Relaxed structures: Fm-3m KF(100) on I-42m Cu2WS4(001)

2 cells of KF(100) on 1 of Cu2WS4(001), with [010] along [100]; the film is strained by +2.3% and +2.3% in the plane and −0.6% along its normal. The learned potential PET-MAD placed the film on the substrate, for up to three pairs of terminations. DFT then relaxed up to 6 Å on each side of the interface, with the rest of the substrate held and the rest of the film rigid, and the same atoms of each slab alone.

The interface (8 Cu, 14 F, 14 K, 16 S and 4 W atoms), relaxed in r2SCAN+rVV10:
56
Lattice="5.3975 0 0 0 5.3975 0 0 0 50.4" pbc="T T F"
S 1.407 1.408 6.854
S 3.988 3.987 6.854
W 2.698 2.698 8.141
Cu 2.697 0 8.153
Cu 0 2.694 8.156
S 3.982 1.41 9.439
S 1.409 3.984 9.439
S 1.288 1.288 11.972
S 4.109 4.109 11.972
W 0 0 13.26
Cu 2.699 0 13.26
Cu 0 2.699 13.26
S 4.109 1.288 14.549
S 1.288 4.109 14.549
S 1.411 1.411 17.024
S 3.987 3.987 17.024
Cu 2.699 0 18.312
Cu 0 2.699 18.312
W 2.699 2.699 18.312
S 3.987 1.411 19.601
S 1.411 3.987 19.601
S 1.292 1.28 22.102
S 4.118 4.102 22.104
Cu 0.008 2.693 23.398
W 0.008 5.39 23.393
Cu 2.707 5.391 23.391
S 4.119 1.28 24.684
S 1.298 4.104 24.682
K 2.675 2.626 27.589
F 5.382 2.63 27.585
F 2.68 5.324 27.588
K 5.377 5.332 27.593
K 0.012 2.616 30.204
F 2.705 2.61 30.182
F 0.005 5.311 30.187
K 2.702 5.301 30.207
F 0.009 2.61 32.829
K 2.708 2.61 32.829
K 0.009 5.309 32.829
F 2.708 5.309 32.829
K 0.009 2.61 35.451
F 2.708 2.61 35.451
F 0.009 5.309 35.451
K 2.708 5.309 35.451
F 0.009 2.61 38.073
K 2.708 2.61 38.073
K 0.009 5.309 38.073
F 2.708 5.309 38.073
K 0.019 2.618 40.699
F 2.706 2.612 40.711
F 0.007 5.311 40.711
K 2.718 5.317 40.699
F 0.007 2.608 43.304
K 2.707 2.61 43.324
K 0.008 5.309 43.324
F 2.706 5.307 43.304

The strained slab of Fm-3m KF(100) alone (14 F and 14 K atoms), relaxed in r2SCAN+rVV10:
28
Lattice="5.3975 0 0 0 5.3975 0 0 0 28.8" pbc="T T F"
F 0.017 2.59 6.545
K 2.717 2.59 6.527
K 0.018 5.289 6.527
F 2.716 5.289 6.545
F 2.716 2.591 9.146
F 0.017 5.289 9.146
K 0.018 2.59 9.155
K 2.717 5.289 9.155
F 0.018 2.59 11.778
K 2.717 2.59 11.778
K 0.018 5.289 11.778
F 2.717 5.289 11.778
K 0.018 2.59 14.4
F 2.717 2.59 14.4
F 0.018 5.289 14.4
K 2.717 5.289 14.4
F 0.018 2.59 17.022
K 2.717 2.59 17.022
K 0.018 5.289 17.022
F 2.717 5.289 17.022
K 0.028 2.598 19.648
K 2.727 5.297 19.648
F 2.715 2.592 19.66
F 0.017 5.291 19.66
F 0.016 2.588 22.253
K 2.717 2.59 22.273
K 0.018 5.289 22.273
F 2.715 5.286 22.253
